Relaxed surfaces of PSi5Pt12 (P4/mmm)

Miller indices refer to the conventional cell with roughly a = 3.9 Å, c = 18.1 Å. A slab's termination, or an adsorbate's site, needn't be the most stable one. Unless it was free, the lattice is the bulk crystal's, which may come from another functional.

A (001) slab (2 P, 24 Pt and 10 Si atoms), relaxed in r2SCAN:
36
Lattice="5.547 0 0 0 5.547 0 0 0 32.3277" pbc="T T F"
P 0 0 7.475
Pt 1.412 1.412 8.675
Pt 4.135 1.412 8.675
Pt 1.412 4.135 8.675
Pt 4.135 4.135 8.675
Si 2.773 0 10.129
Si 0 2.773 10.129
Pt 1.386 1.386 11.687
Pt 4.161 1.386 11.687
Pt 1.386 4.161 11.687
Pt 4.161 4.161 11.687
Si 0 0 13.163
Si 2.773 2.773 13.162
Pt 1.388 1.388 14.674
Pt 4.159 1.388 14.674
Pt 1.388 4.159 14.674
Pt 4.159 4.159 14.674
Si 2.773 0 16.164
Si 0 2.773 16.164
Pt 1.386 1.386 17.654
Pt 4.161 1.386 17.654
Pt 1.386 4.161 17.654
Pt 4.161 4.161 17.654
Si 0 0 19.165
Si 2.773 2.773 19.165
Pt 1.387 1.387 20.641
Pt 4.16 1.387 20.641
Pt 1.387 4.16 20.641
Pt 4.16 4.16 20.641
Si 2.773 0 22.199
Si 0 2.773 22.199
Pt 1.361 1.361 23.653
Pt 4.186 1.361 23.653
Pt 1.361 4.186 23.653
Pt 4.186 4.186 23.653
P 2.773 2.773 24.853

A (001) slab with H added as an adsorbate (1 H, 2 P, 24 Pt and 10 Si atoms), relaxed in r2SCAN with the first 29 atoms held:
37
Lattice="5.547 0 0 0 5.547 0 0 0 32.3277" pbc="T T F"
P 0 0 6.225
Pt 1.412 1.412 7.425
Pt 4.135 1.412 7.425
Pt 1.412 4.135 7.425
Pt 4.135 4.135 7.425
Si 2.773 0 8.879
Si 0 2.773 8.879
Pt 1.386 1.386 10.437
Pt 4.161 1.386 10.437
Pt 1.386 4.161 10.437
Pt 4.161 4.161 10.437
Si 0 0 11.913
Si 2.773 2.773 11.912
Pt 1.388 1.388 13.424
Pt 4.159 1.388 13.424
Pt 1.388 4.159 13.424
Pt 4.159 4.159 13.424
Si 2.773 0 14.914
Si 0 2.773 14.914
Pt 1.386 1.386 16.404
Pt 4.161 1.386 16.404
Pt 1.386 4.161 16.404
Pt 4.161 4.161 16.404
Si 0 0 17.915
Si 2.773 2.773 17.915
Pt 1.387 1.387 19.391
Pt 4.16 1.387 19.391
Pt 1.387 4.16 19.391
Pt 4.16 4.16 19.391
Si 2.773 0.004 20.937
Si 0 2.774 20.936
Pt 1.378 1.383 22.437
Pt 4.169 1.383 22.437
Pt 1.378 4.173 22.435
Pt 4.169 4.173 22.435
H 0 5.514 22.81
P 2.773 2.774 23.702

A (001) slab with S added as an adsorbate (2 P, 24 Pt, 1 S and 10 Si atoms), relaxed in r2SCAN with the first 29 atoms held:
37
Lattice="5.547 0 0 0 5.547 0 0 0 32.3277" pbc="T T F"
P 0 0 6.225
Pt 1.412 1.412 7.425
Pt 4.135 1.412 7.425
Pt 1.412 4.135 7.425
Pt 4.135 4.135 7.425
Si 2.773 0 8.879
Si 0 2.773 8.879
Pt 1.386 1.386 10.437
Pt 4.161 1.386 10.437
Pt 1.386 4.161 10.437
Pt 4.161 4.161 10.437
Si 0 0 11.913
Si 2.773 2.773 11.912
Pt 1.388 1.388 13.424
Pt 4.159 1.388 13.424
Pt 1.388 4.159 13.424
Pt 4.159 4.159 13.424
Si 2.773 0 14.914
Si 0 2.773 14.914
Pt 1.386 1.386 16.404
Pt 4.161 1.386 16.404
Pt 1.386 4.161 16.404
Pt 4.161 4.161 16.404
Si 0 0 17.915
Si 2.773 2.773 17.915
Pt 1.387 1.387 19.391
Pt 4.16 1.387 19.391
Pt 1.387 4.16 19.391
Pt 4.16 4.16 19.391
Si 2.773 0 20.895
Si 0 2.773 20.895
Pt 1.375 1.375 22.415
Pt 4.172 1.375 22.415
Pt 1.375 4.172 22.415
Pt 4.172 4.172 22.415
P 2.773 2.773 23.718
S 0 0 23.91

A (001) slab with S added as an adsorbate (2 P, 24 Pt, 1 S and 10 Si atoms), relaxed in r2SCAN with the first 29 atoms held:
37
Lattice="5.547 0 0 0 5.547 0 0 0 32.3277" pbc="T T F"
P 0 0 6.225
Pt 1.412 1.412 7.425
Pt 4.135 1.412 7.425
Pt 1.412 4.135 7.425
Pt 4.135 4.135 7.425
Si 2.773 0 8.879
Si 0 2.773 8.879
Pt 1.386 1.386 10.437
Pt 4.161 1.386 10.437
Pt 1.386 4.161 10.437
Pt 4.161 4.161 10.437
Si 0 0 11.913
Si 2.773 2.773 11.912
Pt 1.388 1.388 13.424
Pt 4.159 1.388 13.424
Pt 1.388 4.159 13.424
Pt 4.159 4.159 13.424
Si 2.773 0 14.914
Si 0 2.773 14.914
Pt 1.386 1.386 16.404
Pt 4.161 1.386 16.404
Pt 1.386 4.161 16.404
Pt 4.161 4.161 16.404
Si 0 0 17.915
Si 2.773 2.773 17.915
Pt 1.387 1.387 19.391
Pt 4.16 1.387 19.391
Pt 1.387 4.16 19.391
Pt 4.16 4.16 19.391
Si 2.773 0 20.951
Si 0 2.773 20.951
Pt 1.358 1.358 22.403
Pt 4.19 1.357 22.403
Pt 1.358 4.189 22.403
Pt 4.19 4.19 22.403
P 2.774 2.773 23.605
S 2.774 2.773 25.526

A (001) slab (2 P, 24 Pt and 10 Si atoms), relaxed in HSE06+D4 with the first 29 atoms held:
36
Lattice="5.547 0 0 0 5.547 0 0 0 32.3277" pbc="T T F"
P 0 0 6.225
Pt 1.412 1.412 7.425
Pt 4.135 1.412 7.425
Pt 1.412 4.135 7.425
Pt 4.135 4.135 7.425
Si 2.773 0 8.879
Si 0 2.773 8.879
Pt 1.386 1.386 10.437
Pt 4.161 1.386 10.437
Pt 1.386 4.161 10.437
Pt 4.161 4.161 10.437
Si 0 0 11.913
Si 2.773 2.773 11.912
Pt 1.388 1.388 13.424
Pt 4.159 1.388 13.424
Pt 1.388 4.159 13.424
Pt 4.159 4.159 13.424
Si 2.773 0 14.914
Si 0 2.773 14.914
Pt 1.386 1.386 16.404
Pt 4.161 1.386 16.404
Pt 1.386 4.161 16.404
Pt 4.161 4.161 16.404
Si 0 0 17.915
Si 2.773 2.773 17.915
Pt 1.387 1.387 19.391
Pt 4.16 1.387 19.391
Pt 1.387 4.16 19.391
Pt 4.16 4.16 19.391
Si 2.773 0 20.911
Si 0 2.773 20.911
Pt 1.363 1.363 22.351
Pt 4.184 1.363 22.351
Pt 1.363 4.184 22.351
Pt 4.184 4.184 22.351
P 2.773 2.773 23.534

A (001) slab with H added as an adsorbate (1 H, 2 P, 24 Pt and 10 Si atoms), relaxed in HSE06+D4 with the first 29 atoms held:
37
Lattice="5.547 0 0 0 5.547 0 0 0 32.3277" pbc="T T F"
P 0 0 6.225
Pt 1.412 1.412 7.425
Pt 4.135 1.412 7.425
Pt 1.412 4.135 7.425
Pt 4.135 4.135 7.425
Si 2.773 0 8.879
Si 0 2.773 8.879
Pt 1.386 1.386 10.437
Pt 4.161 1.386 10.437
Pt 1.386 4.161 10.437
Pt 4.161 4.161 10.437
Si 0 0 11.913
Si 2.773 2.773 11.912
Pt 1.388 1.388 13.424
Pt 4.159 1.388 13.424
Pt 1.388 4.159 13.424
Pt 4.159 4.159 13.424
Si 2.773 0 14.914
Si 0 2.773 14.914
Pt 1.386 1.386 16.404
Pt 4.161 1.386 16.404
Pt 1.386 4.161 16.404
Pt 4.161 4.161 16.404
Si 0 0 17.915
Si 2.773 2.773 17.915
Pt 1.387 1.387 19.391
Pt 4.16 1.387 19.391
Pt 1.387 4.16 19.391
Pt 4.16 4.16 19.391
Si 2.774 0 20.899
Si 0 2.774 20.899
Pt 1.378 1.378 22.38
Pt 4.168 1.379 22.38
Pt 1.379 4.168 22.38
Pt 4.168 4.168 22.381
H 0.001 0.001 22.726
P 2.773 2.773 23.624

A (001) slab with S added as an adsorbate (2 P, 24 Pt, 1 S and 10 Si atoms), relaxed in HSE06+D4 with the first 29 atoms held:
37
Lattice="5.547 0 0 0 5.547 0 0 0 32.3277" pbc="T T F"
P 0 0 6.225
Pt 1.412 1.412 7.425
Pt 4.135 1.412 7.425
Pt 1.412 4.135 7.425
Pt 4.135 4.135 7.425
Si 2.773 0 8.879
Si 0 2.773 8.879
Pt 1.386 1.386 10.437
Pt 4.161 1.386 10.437
Pt 1.386 4.161 10.437
Pt 4.161 4.161 10.437
Si 0 0 11.913
Si 2.773 2.773 11.912
Pt 1.388 1.388 13.424
Pt 4.159 1.388 13.424
Pt 1.388 4.159 13.424
Pt 4.159 4.159 13.424
Si 2.773 0 14.914
Si 0 2.773 14.914
Pt 1.386 1.386 16.404
Pt 4.161 1.386 16.404
Pt 1.386 4.161 16.404
Pt 4.161 4.161 16.404
Si 0 0 17.915
Si 2.773 2.773 17.915
Pt 1.387 1.387 19.391
Pt 4.16 1.387 19.391
Pt 1.387 4.16 19.391
Pt 4.16 4.16 19.391
Si 2.773 0 20.853
Si 0 2.773 20.853
Pt 1.374 1.374 22.349
Pt 4.173 1.374 22.349
Pt 1.374 4.173 22.349
Pt 4.173 4.173 22.349
P 2.773 2.773 23.65
S 0 0 23.818
